Relaxed structures from a DFT study of P on C's site at the single Shockley stacking fault (3,1) on (0001) in SiC (P63mc); 4H polytype

They can include metastable forms, forms that only their symmetry keeps from distorting, and reference structures, such as a clean host or a free molecule. Many lattices were held, and may come from another functional. Learned potentials proposed many of the starting structures, and made any amorphous part.

A periodic cell with the fault and a point defect at one site (143 C, 1 P and 144 Si atoms, charge +1), relaxed in r2SCAN:
288
Lattice="9.2277 -5.3276 0 0 10.6552 0 -1.538 -0.8879 30.2142" pbc="T T T"
C 4.613 -2.665 1.887
C 7.689 -2.664 1.888
C -0.001 -0.001 1.888
C 3.075 -0.001 1.888
C 6.151 -0.001 1.885
C 1.537 2.664 1.888
C 4.612 2.663 1.887
C 7.688 2.663 1.888
C -0.001 5.328 1.887
C 3.075 5.327 1.885
C 6.15 5.327 1.888
C 1.537 7.99 1.888
Si 7.688 -4.44 2.503
Si 3.076 -1.777 2.504
Si 6.15 -1.775 2.503
Si 1.537 0.887 2.503
Si 4.614 0.887 2.503
Si 7.687 0.886 2.503
Si -0.001 3.552 2.503
Si 3.075 3.552 2.503
Si 6.149 3.55 2.504
Si 1.538 6.214 2.503
Si 4.611 6.214 2.503
Si -0.001 8.878 2.503
C 7.686 -4.44 4.394
C 3.075 -1.778 4.394
C 6.149 -1.775 4.394
C 1.538 0.888 4.394
C 4.614 0.886 4.394
C 7.686 0.885 4.394
C 6.148 3.55 4.394
C -0.002 3.552 4.394
C 3.075 3.553 4.394
C 1.537 6.212 4.394
C 4.609 6.214 4.394
C -0.002 8.876 4.394
Si 6.143 -3.55 5.01
Si 1.538 -0.89 5.011
Si 4.611 -0.888 5.02
Si 7.687 -0.89 5.02
Si -0.002 1.777 5.011
Si 3.08 1.778 5.01
Si 6.151 1.775 5.02
Si 1.536 4.437 5.02
Si 4.612 4.439 5.02
Si 7.685 4.437 5.012
Si -0.002 7.095 5.01
Si 3.072 7.102 5.02
C 6.136 -3.545 6.904
C 1.537 -0.89 6.91
C 4.609 -0.887 6.921
C 7.686 -0.893 6.921
C -0.002 1.776 6.91
C 3.087 1.782 6.904
C 6.153 1.775 6.921
C 1.537 4.435 6.921
C 4.614 4.441 6.921
C 7.686 4.438 6.91
C -0.002 7.087 6.904
C 3.07 7.103 6.921
Si 7.669 -4.43 7.496
Si 3.072 -1.776 7.537
Si 6.145 -1.775 7.535
Si 1.554 0.897 7.496
Si 4.616 0.889 7.535
Si 7.688 0.882 7.535
Si -0.002 3.549 7.537
Si 3.078 3.553 7.535
Si 6.151 3.551 7.537
Si 1.535 6.209 7.535
Si 4.608 6.217 7.535
Si -0.002 8.857 7.496
C 7.662 -4.425 9.385
C 3.071 -1.775 9.439
C 6.145 -1.776 9.431
C 1.562 0.902 9.385
C 4.616 0.891 9.431
C 7.69 0.882 9.431
C -0.001 3.547 9.439
C 3.08 3.552 9.431
C 6.154 3.553 9.439
C 1.535 6.21 9.431
C 4.609 6.219 9.431
C -0.001 8.848 9.385
Si -0.002 -0.001 9.803
Si 4.61 -2.663 10.064
Si 7.681 -2.659 10.054
Si 3.084 0.003 10.055
Si 6.151 -0.001 10.059
Si 1.545 2.669 10.055
Si 4.616 2.665 10.064
Si 7.687 2.653 10.055
Si -0.001 5.323 10.064
Si 3.075 5.327 10.059
Si 6.142 5.331 10.055
Si 1.538 7.981 10.054
C 4.606 -2.66 11.964
C 7.662 -2.625 11.963
P 0 0 11.96
C 3.124 0.004 11.963
C 6.152 0 11.959
C 7.67 2.62 11.963
C 1.566 2.703 11.963
C 4.621 2.668 11.964
C 0 5.319 11.964
C 3.076 5.327 11.959
C 6.103 5.332 11.963
C 1.558 7.947 11.963
Si 3.077 -1.777 12.599
Si 6.126 -1.751 12.596
Si 4.649 0.898 12.596
Si 7.681 0.853 12.596
Si 0 3.553 12.599
Si 3.102 3.577 12.596
Si 6.151 3.551 12.599
Si 1.547 6.18 12.596
Si 4.579 6.225 12.596
Si 7.484 -4.321 12.683
Si 1.744 1.007 12.683
Si 0 8.642 12.683
C 7.665 -4.425 14.528
C 3.075 -1.775 14.483
C 6.145 -1.772 14.486
C 1.564 0.903 14.528
C 4.621 0.893 14.486
C 7.691 0.88 14.486
C 0.001 3.55 14.483
C 3.084 3.555 14.486
C 6.154 3.553 14.483
C 1.538 6.208 14.485
C 4.608 6.22 14.486
C 0.001 8.85 14.528
Si 6.127 -3.537 15.15
Si 1.548 -0.893 15.127
Si 4.612 -0.883 15.12
Si 7.687 -0.892 15.12
Si 0.001 1.787 15.127
Si 3.102 1.791 15.15
Si 6.158 1.776 15.12
Si 1.542 4.436 15.12
Si 4.617 4.445 15.12
Si 7.681 4.435 15.127
Si 0.001 7.074 15.15
Si 3.071 7.103 15.12
C 6.144 -3.546 17.018
C 1.539 -0.887 17.004
C 4.613 -0.886 17.001
C 7.69 -0.89 17.001
C 0.001 1.777 17.004
C 3.087 1.782 17.018
C 6.156 1.777 17.001
C 1.54 4.438 17.001
C 4.617 4.442 17.001
C 7.691 4.44 17.004
C 0.001 7.093 17.018
C 3.074 7.105 17.001
Si 4.608 -2.659 17.645
Si 7.689 -2.662 17.642
Si 0.001 0.001 17.639
Si 3.079 0.002 17.642
Si 6.153 0 17.638
Si 1.541 2.665 17.642
Si 4.622 2.669 17.646
Si 7.691 2.662 17.642
Si 0.001 5.32 17.645
Si 3.077 5.328 17.638
Si 6.151 5.329 17.642
Si 1.539 7.99 17.642
C 4.612 -2.662 19.528
C 7.691 -2.663 19.526
C 0.001 0.001 19.524
C 3.077 0.001 19.526
C 6.153 0.001 19.524
C 1.539 2.664 19.526
C 4.618 2.666 19.528
C 7.691 2.664 19.526
C 0.001 5.325 19.528
C 3.077 5.328 19.524
C 6.153 5.328 19.526
C 1.539 7.992 19.526
Si 6.152 -3.551 20.158
Si 1.539 -0.887 20.159
Si 4.615 -0.886 20.16
Si 7.69 -0.888 20.16
Si 0.001 1.776 20.159
Si 3.078 1.777 20.158
Si 6.154 1.776 20.16
Si 1.54 4.44 20.16
Si 4.615 4.441 20.16
Si 7.691 4.44 20.159
Si 0.001 7.103 20.158
Si 3.076 7.104 20.16
C 6.152 -3.552 22.045
C 1.538 -0.888 22.045
C 4.614 -0.887 22.045
C 7.69 -0.888 22.046
C 0 1.776 22.045
C 3.077 1.776 22.045
C 6.153 1.776 22.046
C 1.539 4.44 22.046
C 4.614 4.44 22.046
C 7.69 4.44 22.045
C 0 7.103 22.045
C 3.076 7.103 22.046
Si 4.614 -2.664 22.671
Si 7.69 -2.664 22.671
Si 0 0 22.671
Si 3.076 0 22.671
Si 6.152 0 22.672
Si 1.538 2.664 22.671
Si 4.614 2.664 22.671
Si 7.69 2.664 22.671
Si 0 5.328 22.671
Si 3.076 5.328 22.672
Si 6.152 5.328 22.671
Si 1.538 7.992 22.671
C 4.613 -2.664 24.553
C 7.689 -2.664 24.553
C 0 0 24.553
C 3.075 0 24.553
C 6.151 0 24.553
C 1.538 2.663 24.553
C 4.614 2.664 24.553
C 7.69 2.664 24.553
C 0 5.327 24.553
C 3.075 5.327 24.553
C 6.152 5.327 24.553
C 1.537 7.991 24.553
Si 7.69 -4.44 25.183
Si 3.076 -1.776 25.183
Si 6.151 -1.776 25.183
Si 1.538 0.888 25.183
Si 4.613 0.888 25.183
Si 7.689 0.888 25.183
Si 0 3.551 25.183
Si 3.076 3.551 25.183
Si 6.152 3.552 25.183
Si 1.538 6.215 25.183
Si 4.614 6.215 25.183
Si 0 8.879 25.183
C 7.689 -4.44 27.074
C 3.075 -1.776 27.073
C 6.151 -1.776 27.074
C 1.537 0.887 27.074
C 4.613 0.888 27.074
C 7.689 0.888 27.074
C -0.001 3.551 27.073
C 3.075 3.551 27.074
C 6.151 3.551 27.074
C 1.537 6.215 27.074
C 4.613 6.215 27.074
C -0.001 8.879 27.074
Si 4.613 -2.664 27.694
Si 7.689 -2.664 27.694
Si -0.001 0 27.695
Si 3.075 0 27.694
Si 6.151 0 27.694
Si 1.537 2.663 27.694
Si 4.613 2.663 27.695
Si 7.689 2.663 27.695
Si -0.001 5.327 27.694
Si 3.075 5.327 27.694
Si 6.151 5.327 27.695
Si 1.537 7.991 27.694
C 4.613 -2.664 29.581
C 7.689 -2.664 29.581
C 0 0 29.582
C 3.075 0 29.581
C 6.151 0 29.581
C 1.537 2.663 29.581
C 4.613 2.664 29.581
C 7.689 2.663 29.582
C -0.001 5.327 29.581
C 3.076 5.327 29.581
C 6.151 5.327 29.582
C 1.538 7.991 29.581
Si 6.151 -3.552 30.207
Si 1.538 -0.888 30.207
Si 4.613 -0.888 30.206
Si 7.689 -0.888 30.207
Si -0.001 1.776 30.207
Si 3.075 1.775 30.207
Si 6.151 1.775 30.207
Si 1.537 4.439 30.206
Si 4.613 4.439 30.207
Si 7.689 4.439 30.207
Si 0 7.103 30.207
Si 3.075 7.103 30.207

A periodic cell with the fault and a point defect at one site (143 C, 1 P and 144 Si atoms, charge +1), relaxed in r2SCAN:
288
Lattice="9.2277 -5.3276 0 0 10.6552 0 -1.538 -0.8879 30.2142" pbc="T T T"
Si 7.688 -2.661 0.017
Si 6.187 -0.004 0.007
Si 9.217 0.035 0.007
Si 7.668 2.638 0.007
Si 4.617 2.667 0.017
Si 6.118 5.323 0.007
Si 3.089 5.362 0.007
Si 1.539 7.99 0.017
Si 4.637 7.966 0.007
Si 3.278 -0.115 0.086
Si 1.539 2.898 0.086
Si 9.026 5.213 0.086
C 4.621 -2.666 1.901
C 7.695 -2.664 1.907
C -0.025 -0.014 1.937
C 3.104 -0.013 1.937
C 6.16 0 1.901
C 1.54 2.696 1.937
C 4.612 2.663 1.907
C 7.687 2.661 1.901
C 0.001 5.336 1.901
C 3.079 5.336 1.901
C 6.147 5.327 1.901
C 1.54 7.997 1.907
Si 6.155 -1.775 2.536
Si 1.54 0.889 2.523
Si 7.692 0.89 2.539
Si 6.152 3.553 2.536
Si 1.54 6.219 2.536
Si 4.616 6.217 2.538
Si 7.673 -4.435 2.553
Si 3.084 -1.791 2.554
Si 4.634 0.893 2.553
Si -0.01 3.568 2.553
Si 3.09 3.567 2.553
Si -0.004 8.863 2.553
C 7.687 -4.436 4.425
C 3.079 -1.78 4.426
C 6.154 -1.774 4.417
C 1.54 0.889 4.405
C 4.621 0.891 4.425
C 7.692 0.89 4.419
C -0.002 3.557 4.425
C 3.082 3.557 4.425
C 6.155 3.554 4.416
C 1.54 6.216 4.417
C 4.616 6.217 4.419
C 0.001 8.876 4.425
Si 6.151 -3.548 5.058
Si 1.54 -0.888 5.053
Si 4.618 -0.887 5.057
Si 7.688 -0.885 5.059
Si 0.001 1.778 5.053
Si 3.079 1.778 5.053
Si 6.158 1.78 5.059
Si 1.54 4.443 5.057
Si 4.62 4.443 5.059
Si 7.691 4.44 5.057
Si 0.003 7.101 5.058
Si 3.078 7.101 5.058
C 6.152 -3.55 6.943
C 1.54 -0.886 6.938
C 4.616 -0.887 6.941
C 7.69 -0.886 6.943
C 0.002 1.776 6.938
C 3.077 1.776 6.938
C 6.155 1.778 6.943
C 1.54 4.441 6.941
C 4.617 4.441 6.943
C 7.691 4.441 6.941
C 0.002 7.103 6.943
C 3.077 7.103 6.943
Si 7.691 -4.438 7.567
Si 3.078 -1.775 7.567
Si 6.153 -1.775 7.57
Si 1.54 0.889 7.567
Si 4.616 0.889 7.567
Si 7.692 0.889 7.571
Si 0.001 3.553 7.567
Si 3.078 3.553 7.567
Si 6.154 3.553 7.57
Si 1.54 6.216 7.57
Si 4.616 6.217 7.571
Si 0.002 8.88 7.567
C 7.692 -4.439 9.448
C 3.077 -1.775 9.448
C 1.54 0.889 9.448
C 4.615 0.889 9.448
C 0.002 3.552 9.448
C 3.078 3.552 9.448
C 0.002 8.88 9.448
C 6.153 -1.775 9.45
C 7.691 0.889 9.451
C 6.154 3.553 9.45
C 1.54 6.216 9.45
C 4.616 6.216 9.451
Si 4.615 -2.663 10.081
Si 7.692 -2.663 10.081
Si 0.002 0.001 10.08
Si 3.078 0.001 10.08
Si 6.153 0.001 10.081
Si 1.54 2.664 10.08
Si 4.616 2.664 10.081
Si 7.692 2.665 10.081
Si 0.002 5.328 10.081
Si 3.078 5.328 10.081
Si 6.154 5.329 10.081
Si 1.54 7.992 10.081
C 4.615 -2.664 11.97
C 7.691 -2.664 11.97
C 0.002 0 11.969
C 3.077 0 11.969
C 6.153 0 11.97
C 1.539 2.664 11.969
C 4.615 2.664 11.97
C 7.691 2.664 11.97
C 0.001 5.327 11.97
C 3.077 5.327 11.97
C 6.153 5.328 11.97
C 1.539 7.992 11.97
Si 7.691 -4.44 12.593
Si 3.077 -1.776 12.593
Si 6.153 -1.776 12.593
Si 1.539 0.888 12.593
Si 4.615 0.888 12.593
Si 7.691 0.888 12.593
Si 0.001 3.552 12.593
Si 3.077 3.552 12.593
Si 6.153 3.552 12.593
Si 1.539 6.216 12.593
Si 4.615 6.216 12.593
Si 0.002 8.88 12.593
C 7.691 -4.44 14.478
C 3.077 -1.776 14.478
C 6.153 -1.776 14.478
C 1.539 0.888 14.478
C 4.615 0.888 14.478
C 7.691 0.888 14.478
C 0.001 3.551 14.478
C 3.077 3.552 14.478
C 6.153 3.552 14.478
C 1.539 6.216 14.478
C 4.615 6.216 14.478
C 0.001 8.88 14.478
Si 6.153 -3.552 15.101
Si 1.539 -0.888 15.101
Si 4.615 -0.888 15.101
Si 7.691 -0.888 15.101
Si 0.001 1.776 15.101
Si 3.077 1.776 15.101
Si 6.153 1.776 15.101
Si 1.539 4.44 15.101
Si 4.615 4.44 15.101
Si 7.691 4.44 15.101
Si 0.001 7.104 15.101
Si 3.077 7.103 15.101
C 6.152 -3.552 16.988
C 1.538 -0.888 16.988
C 4.614 -0.888 16.988
C 7.69 -0.889 16.988
C 0 1.775 16.988
C 3.076 1.775 16.988
C 6.152 1.776 16.988
C 1.538 4.439 16.988
C 4.614 4.439 16.988
C 7.69 4.439 16.988
C 0 7.103 16.988
C 3.076 7.103 16.988
Si 4.614 -2.664 17.613
Si 7.69 -2.664 17.613
Si 0 -0.001 17.613
Si 3.076 0 17.613
Si 6.152 -0.001 17.612
Si 1.538 2.663 17.613
Si 4.614 2.663 17.613
Si 7.69 2.663 17.613
Si 0 5.327 17.613
Si 3.076 5.327 17.612
Si 6.152 5.327 17.613
Si 1.538 7.991 17.613
C 4.613 -2.665 19.506
C 7.688 -2.665 19.508
C -0.001 -0.001 19.507
C 3.075 -0.001 19.508
C 6.151 -0.001 19.506
C 1.537 2.663 19.508
C 4.612 2.663 19.506
C 7.688 2.662 19.508
C -0.001 5.327 19.506
C 3.075 5.327 19.506
C 6.15 5.326 19.508
C 1.537 7.99 19.508
Si 6.15 -3.553 20.129
Si 1.537 -0.889 20.129
Si 4.614 -0.89 20.128
Si 7.689 -0.888 20.128
Si -0.001 1.775 20.129
Si 3.075 1.775 20.129
Si 6.149 1.774 20.128
Si 1.536 4.44 20.128
Si 4.611 4.438 20.128
Si 7.688 4.438 20.129
Si -0.001 7.102 20.129
Si 3.076 7.102 20.128
C 6.15 -3.553 22.026
C 1.537 -0.889 22.026
C 4.614 -0.891 22.024
C 7.688 -0.886 22.024
C -0.002 1.776 22.026
C 3.074 1.775 22.026
C 6.147 1.774 22.024
C 1.536 4.442 22.024
C 4.609 4.437 22.024
C 7.687 4.438 22.026
C -0.002 7.103 22.025
C 3.077 7.101 22.024
Si 4.613 -2.665 22.643
Si 7.687 -2.66 22.636
Si -0.002 -0.001 22.638
Si 3.078 -0.003 22.636
Si 6.15 -0.001 22.643
Si 1.536 2.668 22.636
Si 4.611 2.663 22.643
Si 7.684 2.66 22.636
Si -0.002 5.328 22.643
Si 3.074 5.327 22.643
Si 6.145 5.325 22.637
Si 1.54 7.988 22.636
C 4.613 -2.664 24.538
C 7.687 -2.654 24.527
C -0.002 0 24.541
C 3.083 -0.004 24.527
C 6.15 0 24.538
C 1.538 2.673 24.527
C 4.611 2.663 24.538
C 7.681 2.658 24.527
C -0.002 5.328 24.538
C 3.074 5.327 24.538
C 6.141 5.324 24.527
C 1.544 7.985 24.527
Si 7.665 -4.426 25.125
Si 1.559 0.901 25.125
Si -0.002 8.853 25.125
Si 3.076 -1.777 25.159
Si 6.148 -1.773 25.162
Si 4.616 0.889 25.162
Si 7.687 0.885 25.162
Si -0.002 3.554 25.159
Si 3.077 3.554 25.162
Si 6.148 3.551 25.159
Si 1.537 6.212 25.162
Si 4.609 6.216 25.162
C 7.66 -4.422 27.021
C 1.567 0.906 27.02
C -0.001 8.846 27.02
C 3.078 -1.776 27.064
C 6.15 -1.773 27.064
C 4.615 0.889 27.064
C 7.689 0.887 27.064
C 0 3.555 27.064
C 3.077 3.554 27.064
C 6.149 3.551 27.064
C 1.538 6.215 27.064
C 4.612 6.217 27.064
Si 0 0.001 27.404
Si 4.617 -2.665 27.689
Si 7.689 -2.651 27.681
Si 3.086 -0.004 27.68
Si 6.152 0.001 27.685
Si 1.538 2.676 27.68
Si 4.61 2.663 27.69
Si 7.679 2.658 27.68
Si 0 5.333 27.689
Si 3.076 5.329 27.685
Si 6.141 5.323 27.68
Si 1.548 7.986 27.68
C 4.62 -2.665 29.585
C 7.666 -2.62 29.582
P 0.001 0.001 29.555
C 3.125 0.001 29.582
C 6.153 0.002 29.576
C 7.665 2.623 29.582
C 1.562 2.708 29.582
C 4.608 2.662 29.585
C 0.001 5.336 29.585
C 3.077 5.329 29.576
C 6.103 5.329 29.582
C 1.563 7.951 29.582

A periodic cell with the fault and a point defect at one site (143 C, 1 P and 144 Si atoms, charge +1), relaxed in r2SCAN:
288
Lattice="9.2277 -5.3276 0 0 10.6552 0 -1.538 -0.8879 30.2142" pbc="T T T"
C 4.608 -2.658 1.894
C 7.663 -2.623 1.892
P 0.001 0.001 1.89
C 3.126 0.006 1.892
C 6.153 0.001 1.888
C 7.671 2.62 1.892
C 1.568 2.705 1.892
C 4.623 2.669 1.894
C 0.001 5.32 1.894
C 3.077 5.329 1.889
C 6.104 5.333 1.892
C 1.56 7.948 1.892
Si 3.078 -1.775 2.528
Si 6.127 -1.749 2.525
Si 4.65 0.899 2.526
Si 7.682 0.853 2.525
Si 0.001 3.554 2.528
Si 3.103 3.578 2.525
Si 6.152 3.552 2.528
Si 1.548 6.181 2.525
Si 4.58 6.227 2.525
Si 7.484 -4.32 2.611
Si 1.746 1.008 2.611
Si 0.001 8.642 2.611
C 3.076 -1.774 4.411
C 6.146 -1.772 4.414
C 4.621 0.894 4.414
C 7.692 0.881 4.414
C 0.001 3.551 4.411
C 3.084 3.556 4.414
C 6.154 3.553 4.411
C 1.539 6.209 4.414
C 4.609 6.221 4.414
C 7.665 -4.424 4.455
C 1.565 0.904 4.455
C 0.001 8.85 4.455
Si 6.128 -3.536 5.083
Si 1.548 -0.892 5.059
Si 4.613 -0.881 5.054
Si 7.687 -0.891 5.054
Si 0.001 1.787 5.059
Si 3.102 1.792 5.083
Si 6.159 1.775 5.054
Si 1.543 4.436 5.054
Si 4.617 4.446 5.054
Si 7.682 4.435 5.059
Si 0.001 7.075 5.083
Si 3.071 7.103 5.054
C 1.538 -0.887 6.942
C 4.612 -0.884 6.941
C 7.689 -0.891 6.941
C 0 1.776 6.942
C 6.156 1.777 6.941
C 1.54 4.437 6.941
C 4.616 4.443 6.941
C 7.691 4.44 6.942
C 3.073 7.104 6.941
C 6.143 -3.546 6.957
C 3.085 1.782 6.957
C 0.001 7.094 6.957
Si 7.688 -4.438 7.573
Si 3.076 -1.775 7.572
Si 6.149 -1.771 7.577
Si 1.54 0.89 7.573
Si 4.619 0.889 7.577
Si 7.688 0.883 7.577
Si 0 3.552 7.572
Si 3.08 3.556 7.577
Si 6.152 3.552 7.572
Si 1.541 6.211 7.577
Si 4.609 6.217 7.577
Si 0.001 8.878 7.573
C 7.69 -4.439 9.451
C 3.076 -1.775 9.451
C 6.151 -1.774 9.455
C 1.539 0.888 9.451
C 4.616 0.888 9.455
C 7.689 0.886 9.455
C 0 3.552 9.451
C 3.077 3.554 9.455
C 6.152 3.552 9.451
C 1.539 6.214 9.455
C 4.612 6.216 9.455
C 0 8.879 9.451
Si 4.613 -2.663 10.087
Si 7.69 -2.663 10.086
Si 0 0 10.085
Si 3.077 0.001 10.086
Si 6.152 0 10.091
Si 1.539 2.665 10.086
Si 4.615 2.665 10.087
Si 7.69 2.664 10.086
Si 0 5.327 10.087
Si 3.076 5.328 10.091
Si 6.152 5.328 10.086
Si 1.539 7.991 10.086
C 4.614 -2.664 11.974
C 7.69 -2.664 11.973
C 0 0 11.972
C 3.076 0 11.973
C 6.152 0 11.976
C 1.538 2.664 11.973
C 4.615 2.664 11.974
C 7.69 2.664 11.973
C 0 5.327 11.974
C 3.076 5.328 11.976
C 6.152 5.328 11.973
C 1.538 7.991 11.973
Si 7.69 -4.44 12.598
Si 3.076 -1.775 12.599
Si 6.152 -1.776 12.6
Si 1.538 0.888 12.598
Si 4.614 0.888 12.6
Si 7.69 0.888 12.6
Si 0 3.551 12.599
Si 3.076 3.552 12.6
Si 6.152 3.552 12.599
Si 1.538 6.216 12.6
Si 4.614 6.216 12.6
Si 0 8.88 12.598
C 7.69 -4.439 14.482
C 3.076 -1.776 14.482
C 6.152 -1.776 14.482
C 1.538 0.888 14.482
C 4.614 0.888 14.482
C 7.69 0.888 14.483
C 0 3.552 14.482
C 3.076 3.552 14.482
C 6.152 3.552 14.482
C 1.538 6.216 14.482
C 4.614 6.216 14.483
C 0 8.88 14.482
Si 6.152 -3.552 15.107
Si 1.538 -0.888 15.107
Si 4.614 -0.888 15.107
Si 7.69 -0.888 15.107
Si 0 1.776 15.107
Si 3.076 1.776 15.107
Si 6.152 1.776 15.107
Si 1.538 4.44 15.107
Si 4.614 4.44 15.107
Si 7.69 4.44 15.107
Si 0 7.104 15.107
Si 3.076 7.104 15.107
C 6.152 -3.551 16.992
C 1.538 -0.888 16.992
C 4.614 -0.888 16.992
C 7.69 -0.888 16.992
C 0 1.776 16.992
C 3.076 1.776 16.992
C 6.152 1.776 16.992
C 1.538 4.44 16.992
C 4.614 4.44 16.992
C 7.69 4.44 16.992
C 0 7.104 16.992
C 3.076 7.104 16.992
Si 4.614 -2.664 17.619
Si 7.69 -2.664 17.619
Si 0 0 17.619
Si 3.076 0 17.619
Si 6.152 0 17.619
Si 1.538 2.664 17.619
Si 4.614 2.664 17.619
Si 7.69 2.664 17.619
Si 0 5.328 17.619
Si 3.076 5.328 17.619
Si 6.152 5.328 17.619
Si 1.538 7.992 17.619
C 4.613 -2.664 19.511
C 7.689 -2.664 19.511
C 0 0 19.511
C 3.076 0 19.511
C 6.151 0 19.511
C 1.538 2.664 19.511
C 4.613 2.664 19.511
C 7.689 2.664 19.511
C 0 5.327 19.511
C 3.075 5.328 19.511
C 6.151 5.328 19.511
C 1.537 7.991 19.511
Si 6.151 -3.552 20.135
Si 1.538 -0.888 20.135
Si 4.613 -0.888 20.135
Si 7.689 -0.888 20.135
Si -0.001 1.776 20.135
Si 3.075 1.776 20.135
Si 6.151 1.776 20.135
Si 1.537 4.44 20.135
Si 4.613 4.44 20.135
Si 7.689 4.44 20.135
Si 0 7.103 20.135
Si 3.075 7.103 20.135
C 6.151 -3.551 22.029
C 1.538 -0.888 22.029
C 4.613 -0.888 22.028
C 7.689 -0.888 22.029
C -0.001 1.776 22.029
C 3.075 1.775 22.029
C 6.15 1.775 22.029
C 1.537 4.439 22.028
C 4.612 4.439 22.029
C 7.689 4.44 22.03
C 0 7.103 22.029
C 3.075 7.103 22.029
Si 4.613 -2.663 22.646
Si 7.689 -2.663 22.646
Si 0 0 22.645
Si 3.076 -0.001 22.646
Si 6.15 -0.001 22.646
Si 1.537 2.665 22.646
Si 4.612 2.663 22.646
Si 7.689 2.663 22.645
Si 0 5.326 22.646
Si 3.074 5.327 22.646
Si 6.15 5.328 22.645
Si 1.538 7.991 22.646
C 4.612 -2.661 24.537
C 7.689 -2.662 24.537
C 0.001 0.001 24.536
C 3.078 0 24.537
C 6.15 -0.002 24.536
C 1.538 2.666 24.536
C 4.612 2.663 24.537
C 7.689 2.661 24.536
C 0.001 5.325 24.537
C 3.072 5.327 24.536
C 6.149 5.329 24.537
C 1.539 7.991 24.537
Si 7.689 -4.437 25.154
Si 3.075 -1.775 25.163
Si 6.151 -1.777 25.163
Si 1.544 0.892 25.154
Si 4.615 0.888 25.163
Si 7.689 0.881 25.154
Si 0 3.551 25.163
Si 3.076 3.553 25.163
Si 6.149 3.551 25.154
Si 1.536 6.216 25.163
Si 4.607 6.219 25.154
Si 0.002 8.878 25.155
C 1.552 0.896 27.047
C 7.69 0.874 27.047
C 4.601 6.223 27.047
C 7.69 -4.438 27.053
C 3.074 -1.773 27.064
C 6.151 -1.779 27.064
C 4.618 0.889 27.064
C 0.001 3.549 27.064
C 3.079 3.555 27.064
C 6.151 3.551 27.053
C 1.535 6.217 27.064
C 0.002 8.879 27.053
Si 0.019 0.011 27.639
Si 7.69 2.643 27.639
Si 6.134 5.339 27.639
Si 4.61 -2.661 27.678
Si 7.69 -2.665 27.68
Si 3.08 0.004 27.678
Si 6.153 -0.004 27.678
Si 1.543 2.667 27.678
Si 4.616 2.665 27.68
Si 0 5.323 27.678
Si 3.072 5.331 27.678
Si 1.537 7.993 27.68
C 0.027 0.016 29.528
C 7.691 2.635 29.528
C 6.127 5.343 29.528
C 4.61 -2.662 29.574
C 7.691 -2.667 29.583
C 3.081 0.005 29.574
C 6.155 -0.004 29.574
C 1.544 2.666 29.574
C 4.619 2.667 29.582
C -0.001 5.324 29.574
C 3.074 5.333 29.574
C 1.536 7.995 29.583
Si 7.691 4.44 29.947
Si 3.075 -3.549 30.207
Si 6.145 -3.546 30.198
Si 1.548 -0.883 30.198
Si 4.615 -0.887 30.202
Si 0.009 1.783 30.198
Si 3.08 1.779 30.207
Si 6.152 1.767 30.198
Si -1.537 4.437 30.207
Si 1.539 4.441 30.202
Si 4.606 4.445 30.198
Si 0.002 7.095 30.198
